Relaxed structures: Pmmn RuB2(100) on Fm-3m PtSn2(111)

2 cells of RuB2(100) on 2 of PtSn2(111), with [010] along [10-1]; the film is strained by −1.7% and −2.1% in the plane and +1.6% along its normal. The learned potential PET-MAD placed the film on the substrate, for up to three pairs of terminations. DFT then relaxed up to 6 Å on each side of the interface, with the rest of the substrate held and the rest of the film rigid, and the same atoms of each slab alone.

The interface (32 B, 8 Pt, 16 Ru and 16 Sn atoms), relaxed in r2SCAN+rVV10:
72
Lattice="4.5643 0 0 0 7.9057 0 0 0 38.4" pbc="T T F"
Sn 4.564 2.623 6.682
Sn 2.281 6.576 6.682
Pt 2.283 3.944 7.785
Pt 0 7.897 7.785
Sn 2.284 1.31 8.564
Sn 0.002 5.263 8.564
Sn 2.282 3.952 10.491
Sn 4.564 7.904 10.491
Pt 2.282 1.318 11.408
Pt 0 5.27 11.408
Sn 0 2.635 12.339
Sn 2.282 6.588 12.339
Sn 2.282 1.318 14.203
Sn 0 5.27 14.203
Pt 0.009 2.619 15.138
Pt 2.273 6.572 15.138
Sn 2.289 3.939 16.055
Sn 4.558 7.892 16.055
Sn 4.557 2.596 17.909
Sn 2.29 6.548 17.909
Pt 2.362 3.922 18.816
Pt 4.485 7.875 18.816
Sn 2.147 1.263 19.637
Sn 0.136 5.216 19.637
B 2.546 2.445 21.677
B 4.3 6.398 21.677
Ru 3.465 0.479 21.817
B 4.286 2.437 21.815
Ru 3.382 4.432 21.817
B 2.56 6.39 21.814
B 2.067 1.359 23.131
Ru 1.128 3.279 23.097
B 0.215 5.312 23.131
Ru 1.154 7.232 23.097
B 0.248 1.337 23.158
B 2.034 5.29 23.158
Ru 3.412 0.499 24.647
B 2.506 2.436 24.597
B 4.336 2.422 24.606
Ru 3.435 4.452 24.647
B 2.51 6.375 24.605
B 4.34 6.389 24.597
Ru 1.143 3.298 26.044
Ru 1.139 7.251 26.044
B 0.225 1.369 26.068
B 2.055 1.369 26.064
B 0.227 5.322 26.064
B 2.057 5.321 26.067
Ru 3.423 0.514 27.52
B 2.513 2.438 27.518
B 4.334 2.44 27.518
Ru 3.423 4.467 27.52
B 2.513 6.391 27.518
B 4.334 6.393 27.518
Ru 1.141 3.308 28.92
Ru 1.141 7.261 28.92
B 0.23 1.382 28.975
B 2.049 1.382 28.975
B 0.23 5.335 28.975
B 2.049 5.335 28.975
B 2.529 2.466 30.446
B 4.32 2.467 30.446
B 2.529 6.419 30.446
B 4.32 6.42 30.446
Ru 3.425 0.542 30.484
Ru 3.425 4.495 30.484
Ru 1.141 3.302 31.7
Ru 1.141 7.255 31.7
B 0.29 1.373 31.786
B 1.987 1.371 31.782
B 0.29 5.325 31.786
B 1.987 5.324 31.782

The strained slab of Pmmn RuB2(100) alone (32 B and 16 Ru atoms), relaxed in r2SCAN+rVV10:
48
Lattice="4.5643 0 0 0 7.9057 0 0 0 23.04" pbc="T T F"
B 2.569 2.358 6.486
B 4.283 2.358 6.486
B 2.569 6.31 6.486
B 4.283 6.31 6.486
Ru 3.426 0.428 6.658
Ru 3.426 4.381 6.658
Ru 1.144 3.243 7.784
Ru 1.144 7.196 7.784
B 0.248 1.3 7.867
B 2.04 1.299 7.867
B 0.248 5.252 7.867
B 2.04 5.252 7.867
B 2.509 2.38 9.318
B 4.343 2.38 9.318
B 2.509 6.333 9.318
B 4.343 6.333 9.318
Ru 3.426 0.453 9.395
Ru 3.426 4.405 9.395
B 0.23 1.33 10.789
B 2.058 1.329 10.789
Ru 1.144 3.257 10.773
B 0.23 5.282 10.789
B 2.058 5.282 10.789
Ru 1.144 7.21 10.773
Ru 3.426 0.471 12.245
B 2.516 2.395 12.243
B 4.337 2.397 12.244
Ru 3.426 4.423 12.245
B 2.516 6.348 12.243
B 4.337 6.35 12.244
Ru 1.144 3.264 13.646
Ru 1.144 7.217 13.646
B 0.233 1.339 13.701
B 2.052 1.338 13.7
B 0.233 5.292 13.701
B 2.052 5.291 13.7
Ru 3.428 0.499 15.21
B 2.532 2.422 15.172
B 4.323 2.424 15.172
Ru 3.428 4.452 15.21
B 2.532 6.375 15.172
B 4.323 6.377 15.172
Ru 1.144 3.259 16.425
Ru 1.144 7.212 16.425
B 0.293 1.329 16.512
B 1.99 1.327 16.507
B 0.293 5.282 16.512
B 1.99 5.28 16.507
